Relaxed crystal structures

Hg3BeTe4 (P-43m), relaxed in HSE06:
{"group": "P-43m", "cell": {"a": 6.321}, "sites": [["Hg", "3c", 0, 0.5, 0.5], ["Be", "1a", 0, 0, 0], ["Te", "4e", 0.2269, 0.2269, 0.2269]]}

CdZn3Te4 (P-43m), relaxed in HSE06:
{"group": "P-43m", "cell": {"a": 6.251}, "sites": [["Zn", "3c", 0, 0.5, 0.5], ["Cd", "1a", 0, 0, 0], ["Te", "4e", 0.2591, 0.2591, 0.2591]]}

Cu3NbTe4 (P-43m), relaxed in HSE06:
{"group": "P-43m", "cell": {"a": 6.036}, "sites": [["Cu", "3c", 0, 0.5, 0.5], ["Nb", "1a", 0, 0, 0], ["Te", "4e", 0.2519, 0.2519, 0.2519]]}

Al3HTe4 (C2), no spin, relaxed in HSE06:
{"group": "C2", "cell": {"a": 12.499, "b": 6.189, "c": 9.322, "beta": 136.85}, "sites": [["Al", "2b", 0, 0.23, 0.5], ["Al", "4c", 0.1828, 0.2926, 0.1017], ["H", "2a", 0, 0.2044, 0], ["Te", "4c", 0.3931, 0.0171, 0.2043], ["Te", "4c", 0.2819, 0.515, 0.4087]]}

Al3HTe4 (Cm), no spin, relaxed in HSE06:
{"group": "Cm", "cell": {"a": 14.146, "b": 4.157, "c": 10.121, "beta": 120.6}, "sites": [["Al", "2a", 0.2, 0, 0.05], ["Al", "2a", 0.8176, 0, 0.4582], ["Al", "2a", 0.626, 0, 0.6421], ["H", "2a", 0.0766, 0, 0.0089], ["Te", "2a", 0.827, 0, 0.2036], ["Te", "2a", 0.6165, 0, 0.3839], ["Te", "2a", 0.4337, 0, 0.6303], ["Te", "2a", 0.2378, 0, 0.8171]]}

CdZn3Te4 (I-42m), relaxed in HSE06:
{"group": "I-42m", "cell": {"a": 6.256, "c": 12.474}, "sites": [["Cd", "2a", 0, 0, 0], ["Zn", "2b", 0, 0, 0.5], ["Zn", "4d", 0, 0.5, 0.25], ["Te", "8i", 0.2614, 0.2614, 0.1298]]}

CdZn3Te4 (Cm), relaxed in HSE06:
{"group": "Im", "cell": {"a": 7.644, "b": 4.405, "c": 14.513, "beta": 89.86}, "sites": [["Cd", "2a", 0, 0, 0], ["Zn", "2a", 0.0024, 0, 0.499], ["Zn", "2a", 0.3344, 0, 0.2449], ["Zn", "2a", 0.3329, 0, 0.7516], ["Te", "2a", -0.0015, 0, 0.1933], ["Te", "2a", 0.0029, 0, 0.6848], ["Te", "2a", 0.322, 0, 0.4284], ["Te", "2a", 0.346, 0, 0.9358]]}

Tl3NbTe4 (I-43m), relaxed in HSE06:
{"group": "I-43m", "cell": {"a": 8.394}, "sites": [["Tl", "6b", 0, 0.5, 0.5], ["Nb", "2a", 0, 0, 0], ["Te", "8c", 0.179, 0.179, 0.179]]}

In3NbTe4 (I-43m), relaxed in HSE06:
{"group": "I-43m", "cell": {"a": 8.267}, "sites": [["In", "6b", 0, 0.5, 0.5], ["Nb", "2a", 0, 0, 0], ["Te", "8c", 0.1814, 0.1814, 0.1814]]}
